Relaxed surfaces of CuZn2AlS4 (I-42m)

Miller indices refer to the conventional cell with roughly a = 5.3 Å, c = 10.7 Å. A slab's termination, or an adsorbate's site, needn't be the most stable one. Unless it was free, the lattice is the bulk crystal's, which may come from another functional.

A (110) slab (3 Al, 3 Cu, 12 S and 6 Zn atoms), relaxed in r2SCAN with the first 8 atoms held:
24
Lattice="6.5208 0 0 -2.1443 6.1582 0 0 0 23.6112" pbc="T T F"
S 5.469 0.747 10.847
Zn 3.26 0 10.875
Zn -1.072 3.079 10.875
S 1.137 3.826 10.902
Cu 0 0 12.764
S 2.162 0.815 12.764
Al 2.188 3.079 12.764
S 4.318 3.849 12.764
S 1.192 3.787 6.789
S 5.512 0.717 7.118
Zn -0.702 2.952 7.548
Zn 1.358 5.851 7.548
Cu 2.044 3.181 8.826
S 2.13 0.815 8.992
S 4.307 3.878 8.992
Al -2.127 6.146 8.971
S 1.098 3.854 14.586
Zn 3.223 0.033 14.729
S 5.433 0.773 14.658
Zn 5.405 3.103 14.729
Cu 2.482 2.87 16.042
Al -1.836 5.939 16.062
S 2.17 0.742 16.665
S 4.389 3.865 16.665

A (101) slab (6 Al, 6 Cu, 24 S and 12 Zn atoms), relaxed in r2SCAN:
48
Lattice="5.3422 0 0 0 11.8973 0 0 0 28.46" pbc="T T F"
S 4.16 4.236 7.535
S 1.512 10.034 7.573
Cu 0.018 11.487 7.951
Zn 2.911 2.844 8.622
Zn 0.292 8.46 8.699
S 1.346 6.489 8.773
S 3.808 0.666 8.913
Al 5.273 4.82 9.321
Al 2.592 10.71 9.43
S 1.227 3.054 10.091
S 3.907 8.966 10.08
Zn 2.619 7.039 10.613
Zn 5.323 1.181 10.675
S 4.023 5.305 11.191
S 1.31 11.252 11.224
Cu 2.645 3.567 11.834
Cu 5.305 9.476 11.845
S 3.994 1.797 12.488
S 1.334 7.727 12.457
Zn 5.312 5.916 13.018
Zn 2.646 11.876 13.043
S 1.296 4.098 13.643
S 3.954 10.041 13.635
Al 5.314 2.366 14.243
Al 2.643 8.284 14.217
S 1.283 0.609 14.825
S 3.967 6.551 14.817
Zn 2.641 4.733 15.442
Zn 5.317 10.671 15.417
S 4.005 2.923 16.003
S 1.322 8.853 15.972
Cu 2.634 1.173 16.615
Cu 5.316 7.082 16.626
S 3.981 11.295 17.236
S 1.352 5.344 17.269
Zn 5.29 3.61 17.847
Zn 2.652 9.469 17.785
S 1.236 1.684 18.38
S 3.898 7.596 18.369
Al 5.263 11.837 19.03
Al 2.602 5.83 19.139
S 1.136 9.984 19.547
S 4.017 4.161 19.687
Zn 2.963 2.19 19.761
Zn 0.24 7.806 19.838
Cu 2.689 11.06 20.509
S 4.183 0.615 20.887
S 1.489 6.413 20.925

A (102) slab (6 Al, 6 Cu, 24 S and 12 Zn atoms), relaxed in r2SCAN:
48
Lattice="5.3422 0 0 0 15.0719 0 0 0 23.6422" pbc="T T F"
S 3.961 11.3 6.833
S 4.022 7.508 6.873
S 4.086 3.719 7.059
S 3.963 14.974 7.071
Zn 2.965 9.343 7.496
Zn 2.962 1.893 7.65
Cu 3.039 5.646 7.568
Al 3.025 13.065 7.651
Zn 5.208 7.475 8.803
Cu 5.121 11.284 8.828
Al 5.265 3.803 8.942
S 1.274 5.608 8.975
S 1.24 9.434 9.017
S 1.27 13.102 9.007
Zn 5.321 15.059 8.983
S 1.226 1.909 9.084
S 3.987 3.729 10.837
S 3.943 7.569 10.849
S 3.881 11.229 10.804
Cu 2.631 1.86 10.922
Zn 2.625 5.633 10.878
Al 2.565 9.356 10.855
S 3.964 15.032 10.91
Zn 2.579 13.161 10.983
Cu 5.302 7.493 12.72
S 1.293 9.393 12.732
Zn 5.25 11.264 12.659
S 1.272 1.784 12.793
Zn 5.296 3.72 12.764
S 1.316 5.624 12.805
S 1.21 13.196 12.838
Al 5.236 15.069 12.787
S 3.897 7.444 14.558
S 3.941 11.323 14.635
S 3.911 14.991 14.625
S 3.945 3.746 14.668
Al 2.594 5.55 14.7
Zn 2.65 9.366 14.659
Zn 2.537 1.879 14.839
Cu 2.45 13.141 14.814
Zn 0.291 7.46 15.992
Al 0.353 11.36 15.991
Zn 0.294 0.011 16.146
Cu 0.367 3.707 16.074
S 1.415 5.634 16.583
S 1.291 9.451 16.571
S 1.351 1.845 16.769
S 1.29 13.125 16.809

A (001) slab (3 Al, 3 Cu, 12 S and 6 Zn atoms), relaxed in r2SCAN:
24
Lattice="5.3422 0 0 0 5.3422 0 0 0 30.0857" pbc="T T F"
Zn 0 2.671 8.205
S 1.436 1.116 8.371
S 3.906 4.227 8.371
Cu 2.671 2.671 9.636
Al 0 0 9.73
S 4.029 1.338 11.017
S 1.313 4.004 11.017
Zn 2.671 0 12.369
Zn 0 2.671 12.402
S 1.359 1.35 13.753
S 3.983 3.992 13.753
Cu 0 0 15.043
Al 2.671 2.671 15.043
S 3.983 1.35 16.332
S 1.359 3.992 16.332
Zn 2.671 0 17.717
Zn 0 2.671 17.684
S 1.313 1.338 19.068
S 4.029 4.004 19.068
Al 0 0 20.356
Cu 2.671 2.671 20.449
S 3.906 1.116 21.715
S 1.436 4.227 21.715
Zn 0 2.671 21.881
